Relaxed surfaces of La9Sb5O5 (P4/n)

Miller indices refer to the conventional cell with roughly a = 10.4 Å, c = 9.3 Å. A slab's termination, or an adsorbate's site, needn't be the most stable one. Unless it was free, the lattice is the bulk crystal's, which may come from another functional.

A (001) slab with O added as an adsorbate (La18O11Sb10), relaxed in RPBE with the first 23 atoms held:
39
Lattice="10.5632 0 0 0 10.5632 0 0 0 22.1581" pbc="T T F"
La 9.043 0.495 6.667
La 6.802 4.786 6.667
La 0.495 6.802 6.667
La 4.786 9.043 6.667
Sb 7.922 7.922 6.793
La 2.641 2.641 6.856
Sb 5.833 1.612 6.978
Sb 10.012 3.67 6.978
Sb 3.67 5.833 6.978
Sb 1.612 10.012 6.978
O 9.172 0.298 8.916
O 6.672 4.983 8.916
O 0.298 6.672 8.916
O 4.983 9.172 8.916
O 2.641 2.641 9.126
La 8.787 5.518 9.794
La 5.518 7.057 9.794
La 10.327 8.787 9.794
La 7.057 10.327 9.794
La 3.506 0.236 9.864
La 0.236 1.776 9.864
La 5.045 3.506 9.864
La 1.776 5.045 9.864
O 8.005 7.959 10.486
O 5.536 1.397 10.671
O 10.276 3.878 10.738
O 3.887 5.624 10.709
O 1.299 10.355 10.752
O 7.455 10.364 11.965
Sb 6.942 4.793 12.59
Sb 0.558 6.984 12.608
Sb 2.752 2.691 12.733
Sb 4.574 8.892 12.744
La 7.933 8.316 12.811
La 6.123 1.359 12.952
La 3.8 5.757 12.991
La 10.165 3.849 13.089
La 1.54 10.187 13.107
Sb 9.404 0.908 14.031

A (001) slab with CO added as an adsorbate (CLa18O11Sb10), relaxed in RPBE with the first 23 atoms held:
40
Lattice="10.5632 0 0 0 10.5632 0 0 0 22.1581" pbc="T T F"
La 9.043 0.495 6.667
La 6.802 4.786 6.667
La 0.495 6.802 6.667
La 4.786 9.043 6.667
Sb 7.922 7.922 6.793
La 2.641 2.641 6.856
Sb 5.833 1.612 6.978
Sb 10.012 3.67 6.978
Sb 3.67 5.833 6.978
Sb 1.612 10.012 6.978
O 9.172 0.298 8.916
O 6.672 4.983 8.916
O 0.298 6.672 8.916
O 4.983 9.172 8.916
O 2.641 2.641 9.126
La 8.787 5.518 9.794
La 5.518 7.057 9.794
La 10.327 8.787 9.794
La 7.057 10.327 9.794
La 3.506 0.236 9.864
La 0.236 1.776 9.864
La 5.045 3.506 9.864
La 1.776 5.045 9.864
O 7.921 7.934 10.52
O 5.556 1.394 10.698
O 10.249 3.886 10.714
O 3.911 5.522 10.717
O 1.391 10.218 10.721
Sb 8.942 0.522 12.647
Sb 6.986 4.767 12.554
Sb 4.73 8.923 12.64
Sb 2.511 2.552 12.685
Sb 0.548 6.876 12.65
La 7.908 7.918 12.805
La 10.057 3.744 12.983
La 1.529 10.038 12.985
La 5.699 1.641 13.084
La 3.825 5.615 13.093
C 4.893 3.521 14.632
O 4.493 4.425 15.338

A (001) slab with CO added as an adsorbate (CLa18O11Sb10), relaxed in RPBE with the first 23 atoms held:
40
Lattice="10.5632 0 0 0 10.5632 0 0 0 22.1581" pbc="T T F"
La 9.043 0.495 6.667
La 6.802 4.786 6.667
La 0.495 6.802 6.667
La 4.786 9.043 6.667
Sb 7.922 7.922 6.793
La 2.641 2.641 6.856
Sb 5.833 1.612 6.978
Sb 10.012 3.67 6.978
Sb 3.67 5.833 6.978
Sb 1.612 10.012 6.978
O 9.172 0.298 8.916
O 6.672 4.983 8.916
O 0.298 6.672 8.916
O 4.983 9.172 8.916
O 2.641 2.641 9.126
La 8.787 5.518 9.794
La 5.518 7.057 9.794
La 10.327 8.787 9.794
La 7.057 10.327 9.794
La 3.506 0.236 9.864
La 0.236 1.776 9.864
La 5.045 3.506 9.864
La 1.776 5.045 9.864
O 7.932 7.896 10.52
O 5.597 1.394 10.713
O 10.29 3.894 10.712
O 3.893 5.618 10.721
O 1.36 10.342 10.699
Sb 8.859 0.503 12.555
Sb 6.91 4.749 12.646
Sb 0.564 6.916 12.645
Sb 4.748 8.959 12.647
Sb 2.777 2.725 12.701
La 7.946 7.92 12.807
La 5.786 1.53 12.981
La 3.761 5.807 12.984
La 10.14 3.675 13.08
La 1.441 10.277 13.096
C 0.465 1.505 14.613
O 10.557 2.379 15.317
